Relaxed point defects in HgBe7Te8 (Cm)

Each is one defect in a periodic cell, named by the atoms that it adds and removes. Nearby atoms may have rearranged, and its site needn't be the most stable one. Unless it was free, the lattice is the bulk crystal's, which may come from another functional.

One interstitial H atom (Be21HHg3Te24, charge +1), relaxed in r2SCAN+rVV10:
49
Lattice="-7.016 0 -6.6906 -7.039 0 6.7146 0.0115 12.1425 -6.7026" pbc="T T T"
Te -7.041 8.092 -10.994
Be -8.243 10.082 -10.141
Be -4.653 12.132 -10.072
Te -4.453 8.094 -7.804
Te -8.299 6.012 -7.685
Te -8.315 10.231 -7.702
H -8.215 3.781 -7.615
Te -4.714 12.132 -7.6
Be -10.551 10.134 -6.792
Be -3.552 10.118 -6.793
Be -7.081 12.138 -6.801
Be -6.938 4.184 -6.706
Hg -6.883 8.185 -6.65
Hg -13.839 11.955 -6.602
Te -10.574 2.045 -4.324
Te -3.552 1.995 -4.338
Te -7.05 4.049 -4.267
Te -10.57 6.045 -4.312
Te -3.533 6.096 -4.325
Te -10.57 10.143 -4.325
Te -3.541 10.088 -4.331
Te -7.053 12.121 -4.304
Te -7.039 0.001 -3.964
Te -7.028 8.082 -3.976
Be -4.682 12.13 -3.562
Be -4.659 4.045 -3.527
Be -1.215 6.077 -3.467
Be -11.709 8.093 -3.536
Be -8.257 10.125 -3.452
Be -8.27 2.035 -3.438
Be -11.696 4.042 -3.376
Be -8.26 6.052 -3.424
Be -4.66 8.089 -3.364
Te -11.473 0.014 -1.107
Te -4.473 4.051 -1.078
Te -8.332 1.891 -0.993
Te -1.323 1.963 -1.033
Te -8.298 6.205 -0.981
Te -8.361 10.003 -1.004
Te -11.708 4.059 -0.894
Te -4.702 8.104 -0.892
Be -10.568 2.024 -0.086
Be -3.591 2.017 -0.096
Be -10.542 6.098 -0.079
Be -3.553 6.073 -0.084
Be -7.077 8.112 -0.089
Hg -6.971 4.037 0.006
Te -7.044 4.027 2.716
Be -8.269 1.972 3.204

One interstitial H atom (Be21HHg3Te24, charge -1), loosely relaxed in r2SCAN+rVV10:
49
Lattice="-7.016 0 -6.6906 -7.039 0 6.7146 0.0115 12.1425 -6.7026" pbc="T T T"
Te -7.013 8.013 -11.055
Te -6.992 12.115 -10.656
Be -8.709 9.358 -9.873
Te -4.52 8.119 -7.813
Te -8.283 5.927 -7.748
Te -8.315 10.281 -7.666
Be -3.531 10.136 -6.887
Be -7.05 4.058 -6.823
Be -10.548 10.168 -6.752
Hg -6.971 0.009 -6.618
Hg -7.024 8.099 -6.619
Te -3.507 2.041 -4.363
Te -3.449 6.054 -4.386
Te -3.59 10.213 -4.448
Te -10.512 2.075 -4.34
Te -7.033 4.079 -4.323
Te -10.554 6.067 -4.346
Te -10.579 10.181 -4.301
Te -7.057 12.13 -4.316
Te -6.976 8.085 -3.954
Be -4.664 4.072 -3.564
Be -8.16 2.023 -3.483
Be -1.132 5.975 -3.524
Be -8.239 6.107 -3.491
Be -11.701 8.111 -3.539
Be -8.247 10.068 -3.472
Be -4.677 0.07 -3.419
Be -11.635 4.051 -3.399
Be -3.77 8.16 -3.147
H -2.42 8.23 -2.652
Te -11.536 0.021 -1.093
Te -4.476 4.083 -1.113
Te -8.324 1.901 -1.027
Te -1.276 2.158 -1.033
Te -8.338 6.232 -1.041
Te -8.322 10.003 -1.023
Te -4.69 0.051 -0.934
Te -11.709 4.067 -0.921
Te -4.68 8.131 -0.872
Be -7.057 0.04 -0.12
Be -10.564 2.03 -0.122
Be -3.519 2.075 -0.125
Hg -6.993 4.07 -0.05
Be -10.567 6.123 -0.13
Be -3.51 6.094 -0.126
Be -7.085 8.11 -0.145
Te -6.963 3.965 2.653
Be -4.7 0.057 3.154
Be -8.239 1.98 3.237

One interstitial H atom (Be21HHg3Te24, atomic moments summing to 0.6 μB), loosely relaxed in r2SCAN+rVV10:
49
Lattice="-7.016 0 -6.6906 -7.039 0 6.7146 0.0115 12.1425 -6.7026" pbc="T T T"
Te -7.033 8.104 -10.977
Be -8.252 10.111 -10.157
Te -4.492 8.114 -7.78
Te -8.323 5.914 -7.683
Te -8.361 10.248 -7.722
Te -4.788 12.122 -7.62
H -7.357 3.076 -7.127
Be -3.549 10.129 -6.82
Be -10.591 10.172 -6.808
Be -7.127 12.113 -6.83
Be -6.847 4.3 -6.655
Hg -7.005 8.098 -6.723
Hg -13.973 12.085 -6.682
Te -3.602 2.028 -4.392
Te -10.568 2.074 -4.341
Te -10.561 6.081 -4.309
Te -3.523 6.125 -4.313
Te -3.547 10.119 -4.349
Te -10.573 10.172 -4.33
Te -7.059 12.123 -4.348
Te -7.029 4.119 -4.225
Te -7.05 0.023 -4.012
Te -7.021 8.113 -4.011
Be -8.248 2.074 -3.463
Be -4.67 4.084 -3.505
Be -11.702 8.12 -3.513
Be -4.686 0.016 -3.394
Be -11.683 4.077 -3.363
Be -8.242 6.095 -3.399
Be -1.211 6.086 -3.427
Be -4.662 8.118 -3.371
Be -8.252 10.133 -3.439
Te -1.595 1.738 -1.232
Te -11.545 0.046 -1.112
Te -4.507 4.083 -1.061
Te -8.347 1.887 -1.013
Te -8.286 6.221 -0.965
Te -8.341 9.933 -0.997
Te -11.639 4.148 -0.895
Te -4.707 8.121 -0.893
Be -3.673 2.025 -0.116
Be -10.596 2.064 -0.133
Be -3.538 6.092 -0.081
Be -10.504 6.152 -0.074
Be -7.061 8.096 -0.071
Hg -7.004 4.018 0.047
Te -7.049 4.023 2.768
Be -4.702 0.021 3.131
Be -8.322 1.955 3.135
